Relaxed point defects in MnCuAs (Pnma)

Each is one defect in a periodic cell, named by the atoms that it adds and removes. Nearby atoms may have rearranged, and its site needn't be the most stable one. Unless it was free, the lattice is the bulk crystal's, which may come from another functional.

One interstitial Cu atom (As24Cu25Mn24, net moment 0.1 μB), relaxed in r2SCAN with the lattice free:
73
Lattice="-6.5791 -0.0531 7.176 13.2377 0.0025 0.067 13.1558 11.7279 -14.269" pbc="T T T"
As 21.625 10.728 -11.553
As 14.908 10.726 -11.55
Cu 12.453 10.723 -11.167
Cu 19.139 10.724 -11.179
Cu 20.621 8.772 -10.301
Cu 13.966 8.787 -10.24
As 11.476 8.741 -9.842
As 18.156 8.785 -9.835
Mn 9.632 10.71 -9.418
Mn 16.326 10.711 -9.42
Mn 12.588 10.704 -8.572
Mn 19.643 10.705 -8.422
As 8.197 8.732 -8.059
As 14.822 8.809 -7.944
Cu 17.353 8.685 -7.545
Cu 10.633 8.755 -7.517
Cu 9.111 6.811 -6.715
Cu 15.773 6.823 -6.7
Cu 8.969 10.69 -6.724
Cu 16.143 10.694 -6.703
Cu 13.824 10.689 -6.47
As 11.577 6.766 -6.237
As 18.256 6.803 -6.188
As 11.457 10.687 -6.204
As 18.406 10.688 -6.208
Mn 6.872 4.873 -5.868
Mn 13.505 4.874 -5.833
Mn 13.508 8.326 -5.781
Mn 6.902 8.704 -5.85
Mn 10.179 4.865 -4.8
Mn 16.846 4.867 -4.785
Mn 10.161 8.727 -4.791
Mn 16.833 8.705 -4.785
As 14.982 6.745 -4.366
As 8.328 6.808 -4.407
Cu 5.879 6.786 -3.958
Cu 12.437 6.749 -3.902
Cu 7.416 4.853 -3.137
Cu 13.997 4.854 -3.078
As 4.941 4.849 -2.67
As 11.533 4.85 -2.617
Mn 3.081 2.923 -2.286
Mn 9.707 2.911 -2.281
Mn 3.08 6.769 -2.259
Mn 9.706 6.783 -2.253
Mn 6.402 2.928 -1.249
Mn 13.005 2.901 -1.215
Mn 6.401 6.75 -1.221
Mn 13.004 6.78 -1.187
As 1.62 0.993 -0.937
As 1.62 4.835 -0.862
As 8.245 0.917 -0.825
As 8.261 4.836 -0.843
Cu 4.056 0.963 -0.397
Cu 10.777 1.038 -0.423
Cu 4.08 4.832 -0.395
Cu 10.72 4.834 -0.324
Cu 2.533 2.895 0.433
Cu 9.196 2.885 0.448
As 4.999 2.932 0.912
As 11.678 2.899 0.961
Mn 0.324 0.987 1.272
Mn 6.932 1.368 1.345
Mn 3.583 0.95 2.33
Mn 10.256 0.977 2.336
As 1.75 2.863 2.741
As 8.405 2.929 2.783
Cu -0.699 2.877 3.191
Cu 5.859 2.916 3.247
Cu 7.464 0.937 3.996
Cu 0.81 0.917 4.057
As 5 0.916 4.462
As -1.68 0.957 4.456
